Relaxed structures from a DFT study of the aqueous oxidation of the Ge-H bond of GeH(GeH3)2-H (a cluster model of germanium) by Cl2; 3 further explicit waters

They can include metastable forms and fragments. Learned potentials proposed many of the starting structures.

The products' complex (2 Cl, 3 Ge, 14 H and 3 O atoms, singlet), relaxed in B3LYP-D4 in a continuum of water:
22
pbc="F F F"
Ge 1.298 0.797 1.478
Ge 0.347 2.543 0.063
Ge -2.034 2.437 -0.461
H -0.725 -2.625 0.029
Cl 0.468 4.393 1.436
Cl 0.322 0.174 -1.972
O 2.018 -2.136 -0.776
O -1.686 -1.674 -0.511
O 0.069 -3.243 0.347
H 2.653 0.323 0.918
H 0.332 -0.397 1.561
H 1.517 1.364 2.896
H 1.254 3.041 -1.074
H -2.765 3.588 0.264
H -2.27 2.569 -1.977
H -2.611 1.098 0.033
H 2.624 -1.75 -0.123
H 1.567 -1.357 -1.195
H -2.117 -1.155 0.188
H -1.123 -1.021 -1.005
H -0.072 -4.135 -0.02
H 0.934 -2.833 -0.097

The reactants' complex (2 Cl, 3 Ge, 14 H and 3 O atoms, singlet), relaxed in B3LYP-D4 in a continuum of water:
22
pbc="F F F"
Ge -0.903 1.7 -2.486
Ge -0.671 -0.582 -1.666
Ge 1.583 -1.51 -1.769
H -1.072 -0.57 -0.131
Cl -3.73 0.921 2.576
Cl -2.405 0.18 1.106
O 1.44 1.403 0.802
O 1.034 -1.066 1.983
O -0.461 -0.797 4.297
H -0.356 1.791 -3.924
H -0.104 2.663 -1.587
H -2.384 2.127 -2.482
H -1.702 -1.526 -2.323
H 1.878 -1.912 -3.228
H 2.617 -0.459 -1.324
H 1.7 -2.754 -0.869
H 2.04 1.224 0.06
H 0.639 1.749 0.377
H 0.548 -1.596 1.332
H 1.151 -0.189 1.546
H -0.893 0.068 4.254
H 0.051 -0.864 3.455
